Relaxed surfaces of HfSiAs (P4/nmm)

Miller indices refer to the conventional cell with roughly a = 3.6 Å, c = 8.1 Å. A slab's termination, or an adsorbate's site, needn't be the most stable one. Unless it was free, the lattice is the bulk crystal's, which may come from another functional.

A (001) slab (4 As, 4 Hf and 4 Si atoms), relaxed in RPBE:
12
Lattice="3.6204 0 0 0 3.6204 0 0 0 29.767" pbc="T T F"
As 0 1.81 7.609
Hf 1.81 0 8.531
Si 0 0 10.725
Si 1.81 1.81 10.725
Hf 0 1.81 12.892
As 1.81 0 13.925
As 0 1.81 15.842
Hf 1.81 0 16.875
Si 0 0 19.042
Si 1.81 1.81 19.042
Hf 0 1.81 21.236
As 1.81 0 22.158

A (001) slab with H added as an adsorbate (16 As, 1 H, 16 Hf and 16 Si atoms), relaxed in RPBE with the first 24 atoms held:
49
Lattice="7.2408 0 0 0 7.2408 0 0 0 29.767" pbc="T T F"
As 0 1.81 6.359
As 3.62 1.81 6.359
As 0 5.431 6.359
As 3.62 5.431 6.359
Hf 1.81 0 7.281
Hf 5.431 0 7.281
Hf 1.81 3.62 7.281
Hf 5.431 3.62 7.281
Si 0 0 9.475
Si 3.62 0 9.475
Si 1.81 1.81 9.475
Si 5.431 1.81 9.475
Si 0 3.62 9.475
Si 3.62 3.62 9.475
Si 1.81 5.431 9.475
Si 5.431 5.431 9.475
Hf 0 1.81 11.642
Hf 3.62 1.81 11.642
Hf 0 5.431 11.642
Hf 3.62 5.431 11.642
As 1.81 0 12.675
As 5.431 0 12.675
As 1.81 3.62 12.675
As 5.431 3.62 12.675
As -0.001 1.811 14.59
As 3.621 1.811 14.59
As -0.001 5.43 14.59
As 3.621 5.43 14.59
Hf 1.81 0 15.619
Hf 5.431 0 15.629
Hf 1.81 3.62 15.629
Hf 5.431 3.62 15.617
Si 0.01 0 17.798
Si 3.61 0 17.798
Si 1.81 1.8 17.798
Si 5.431 1.817 17.787
Si 3.627 3.62 17.787
Si 7.234 3.62 17.787
Si 1.81 5.441 17.798
Si 5.431 5.424 17.787
Hf 3.639 1.829 19.989
Hf 7.222 1.829 19.989
Hf 3.639 5.412 19.989
Hf 7.222 5.412 19.989
As 5.431 0 20.883
As 1.81 3.62 20.883
As 1.81 0 21.048
As 5.431 3.62 20.966
H 1.81 0 22.574

A (001) slab with CO added as an adsorbate (16 As, 1 C, 16 Hf, 1 O and 16 Si atoms), relaxed in RPBE with the first 24 atoms held:
50
Lattice="7.2408 0 0 0 7.2408 0 0 0 29.767" pbc="T T F"
As 0 1.81 6.359
As 3.62 1.81 6.359
As 0 5.431 6.359
As 3.62 5.431 6.359
Hf 1.81 0 7.281
Hf 5.431 0 7.281
Hf 1.81 3.62 7.281
Hf 5.431 3.62 7.281
Si 0 0 9.475
Si 3.62 0 9.475
Si 1.81 1.81 9.475
Si 5.431 1.81 9.475
Si 0 3.62 9.475
Si 3.62 3.62 9.475
Si 1.81 5.431 9.475
Si 5.431 5.431 9.475
Hf 0 1.81 11.642
Hf 3.62 1.81 11.642
Hf 0 5.431 11.642
Hf 3.62 5.431 11.642
As 1.81 0 12.675
As 5.431 0 12.675
As 1.81 3.62 12.675
As 5.431 3.62 12.675
As 0 1.81 14.595
As 3.62 1.81 14.586
As 0 5.43 14.586
As 3.62 5.43 14.592
Hf 1.808 0.002 15.624
Hf 5.433 0.002 15.624
Hf 1.807 3.617 15.624
Hf 5.433 3.617 15.624
Si 3.62 0.006 17.776
Si 1.814 1.81 17.801
Si 5.426 1.81 17.801
Si 0 3.624 17.801
Si 3.62 3.613 17.776
Si 1.804 5.43 17.776
Si 5.437 5.43 17.776
Si 0 7.236 17.8
Hf 3.62 5.43 19.935
Hf 3.62 1.809 19.982
Hf 0 5.43 19.982
Hf 0 1.809 20.108
As 1.838 3.648 20.902
As 5.402 3.648 20.902
As 1.839 7.212 20.904
As 5.402 7.212 20.904
C 0 1.806 22.396
O 0 1.804 23.548
